Relaxed crystal structures

CaSnI4 (C2/m), relaxed in HSE06+D3:
{"group": "C2/m", "cell": {"a": 15.561, "b": 4.417, "c": 7.726, "beta": 119.43}, "sites": [["Ca", "2a", 0, 0, 0], ["Sn", "2d", 0, 0.5, 0.5], ["I", "4i", 0.1332, 0, 0.8052], ["I", "4i", 0.3688, 0, 0.7067]]}

InAlI4 (C2/m), relaxed in HSE06+D3:
{"group": "C2/m", "cell": {"a": 17.856, "b": 4.034, "c": 8.478, "beta": 135.96}, "sites": [["Al", "2a", 0, 0, 0], ["In", "2d", 0, 0.5, 0.5], ["I", "4i", 0.1407, 0, 0.9732], ["I", "4i", 0.3798, 0, 0.6751]]}

InAlI4 (I-42m), relaxed in HSE06+D3:
{"group": "I-42m", "cell": {"a": 7.5, "c": 8.714}, "sites": [["Al", "2a", 0, 0, 0], ["In", "2b", 0, 0, 0.5], ["I", "8i", 0.195, 0.195, 0.1679]]}

BaSnI4 (C2/m), relaxed in HSE06+D3:
{"group": "C2/m", "cell": {"a": 15.649, "b": 4.714, "c": 8.314, "beta": 121.47}, "sites": [["Ba", "2a", 0, 0, 0], ["Sn", "2d", 0, 0.5, 0.5], ["I", "4i", 0.1336, 0, 0.7804], ["I", "4i", 0.3648, 0, 0.6761]]}

MgSnI4 (C2/m), relaxed in HSE06+D3:
{"group": "C2/m", "cell": {"a": 15.281, "b": 4.231, "c": 7.55, "beta": 118.32}, "sites": [["Mg", "2a", 0, 0, 0], ["Sn", "2d", 0, 0.5, 0.5], ["I", "4i", 0.1307, 0, 0.821], ["I", "4i", 0.3743, 0, 0.7289]]}

MgGeI4 (C2/m), relaxed in HSE06+D3:
{"group": "C2/m", "cell": {"a": 15.196, "b": 4.129, "c": 7.184, "beta": 118.04}, "sites": [["Mg", "2a", 0, 0, 0], ["Ge", "2d", 0, 0.5, 0.5], ["I", "4i", 0.1274, 0, 0.8015], ["I", "4i", 0.3749, 0, 0.7151]]}

PbMgI4 (C2/m), relaxed in HSE06+D3:
{"group": "C2/m", "cell": {"a": 15.292, "b": 4.259, "c": 7.659, "beta": 118.42}, "sites": [["Mg", "2a", 0, 0, 0], ["Pb", "2d", 0, 0.5, 0.5], ["I", "4i", 0.1313, 0, 0.8262], ["I", "4i", 0.3739, 0, 0.7322]]}

AgAlI4 (I-42m), relaxed in HSE06+D3:
{"group": "I-42m", "cell": {"a": 6.036, "c": 12.069}, "sites": [["Al", "2a", 0, 0, 0], ["Ag", "2b", 0, 0, 0.5], ["I", "8i", 0.2295, 0.2295, 0.1335]]}

BeSnI4 (Cm), relaxed in HSE06+D3:
{"group": "Cm", "cell": {"a": 15.803, "b": 4.079, "c": 7.496, "beta": 116.31}, "sites": [["Be", "2a", 0.807, 0, 0.974], ["Sn", "2a", 0.5358, 0, 0.0523], ["I", "2a", 0.3641, 0, 0.1942], ["I", "2a", 0.6417, 0, 0.7988], ["I", "2a", 0.1506, 0, 0.348], ["I", "2a", 0.8723, 0, 0.7432]]}
